Relaxed structures: Ra2TeF2

In Ra2TeF2, a fraction x of the Te atoms was replaced by Se. Every composition used one cell of 10 atoms with 2 of these sites, and the atoms and the lattice relaxed.

Ra2TeF2 (I4/mmm), relaxed in SOGGA (VASP):
{"group": "I4/mmm", "cell": {"a": 4.416, "c": 14.212}, "sites": [["F", "4d", 0, 0.5, 0.25], ["Ra", "4e", 0, 0, 0.3591], ["Te", "2a", 0, 0, 0]]}

Ra2TeF2 (I4/mmm), relaxed in r2SCAN+rVV10 (our DFT code):
{"group": "I4/mmm", "cell": {"a": 4.479, "c": 14.269}, "sites": [["F", "4d", 0, 0.5, 0.25], ["Ra", "4e", 0, 0, 0.3581], ["Te", "2a", 0, 0, 0]]}

Ra2TeF2 (started in I4/mmm), relaxed in sX-LDA (VASP):
{"group": "Fmmm", "cell": {"a": 6.217, "b": 6.22, "c": 14.091}, "sites": [["F", "8f", 0.25, 0.25, 0.25], ["Ra", "8i", 0, 0, 0.3575], ["Te", "4a", 0, 0, 0]]}

Ra4TeSeF4 (Cmmm), relaxed in PBEsol (our DFT code):
{"group": "Cmmm", "cell": {"a": 6.157, "b": 14.199, "c": 6.158}, "sites": [["F", "8m", 0.25, 0.25, 0.2496], ["Ra", "4i", 0, 0.362, 0], ["Ra", "4j", 0, 0.1382, 0.5], ["Se", "2a", 0, 0, 0], ["Te", "2c", 0, 0.5, 0.5]]}

Ra4TeSeF4 (Cmmm), relaxed in r2SCAN (our DFT code):
{"group": "Cmmm", "cell": {"a": 6.251, "b": 14.351, "c": 6.253}, "sites": [["F", "8m", 0.25, 0.25, 0.2496], ["Ra", "4i", 0, 0.3612, 0], ["Ra", "4j", 0, 0.139, 0.5], ["Se", "2a", 0, 0, 0], ["Te", "2c", 0, 0.5, 0.5]]}

Ra4TeSeF4 (Cmmm), relaxed in SOGGA (VASP):
{"group": "Cmmm", "cell": {"a": 6.132, "b": 14.15, "c": 6.133}, "sites": [["F", "8m", 0.25, 0.25, 0.2496], ["Ra", "4i", 0, 0.3626, 0], ["Ra", "4j", 0, 0.1377, 0.5], ["Se", "2a", 0, 0, 0], ["Te", "2c", 0, 0.5, 0.5]]}

Ra4TeSeF4 (Cmmm), relaxed in r2SCAN+rVV10 (our DFT code):
{"group": "Cmmm", "cell": {"a": 6.211, "b": 14.227, "c": 6.212}, "sites": [["F", "8m", 0.25, 0.25, 0.2496], ["Ra", "4i", 0, 0.3617, 0], ["Ra", "4j", 0, 0.1385, 0.5], ["Se", "2a", 0, 0, 0], ["Te", "2c", 0, 0.5, 0.5]]}

Ra4TeSeF4 (Cmmm), relaxed in sX-LDA (VASP):
{"group": "Cmmm", "cell": {"a": 6.098, "b": 14.024, "c": 6.103}, "sites": [["F", "8m", 0.25, 0.25, 0.2495], ["Ra", "4i", 0, 0.3612, 0], ["Ra", "4j", 0, 0.139, 0.5], ["Se", "2a", 0, 0, 0], ["Te", "2c", 0, 0.5, 0.5]]}

Ra2SeF2 (I4/mmm), relaxed in HSE06 (our DFT code):
{"group": "I4/mmm", "cell": {"a": 4.317, "c": 14.297}, "sites": [["F", "4d", 0, 0.5, 0.25], ["Ra", "4e", 0, 0, 0.3649], ["Se", "2a", 0, 0, 0]]}

Ra2SeF2 (I4/mmm), relaxed in PBEsol (our DFT code):
{"group": "I4/mmm", "cell": {"a": 4.261, "c": 14.106}, "sites": [["F", "4d", 0, 0.5, 0.25], ["Ra", "4e", 0, 0, 0.3657], ["Se", "2a", 0, 0, 0]]}

Ra2SeF2 (I4/mmm), relaxed in SOGGA (VASP):
{"group": "I4/mmm", "cell": {"a": 4.243, "c": 14.064}, "sites": [["F", "4d", 0, 0.5, 0.25], ["Ra", "4e", 0, 0, 0.3663], ["Se", "2a", 0, 0, 0]]}
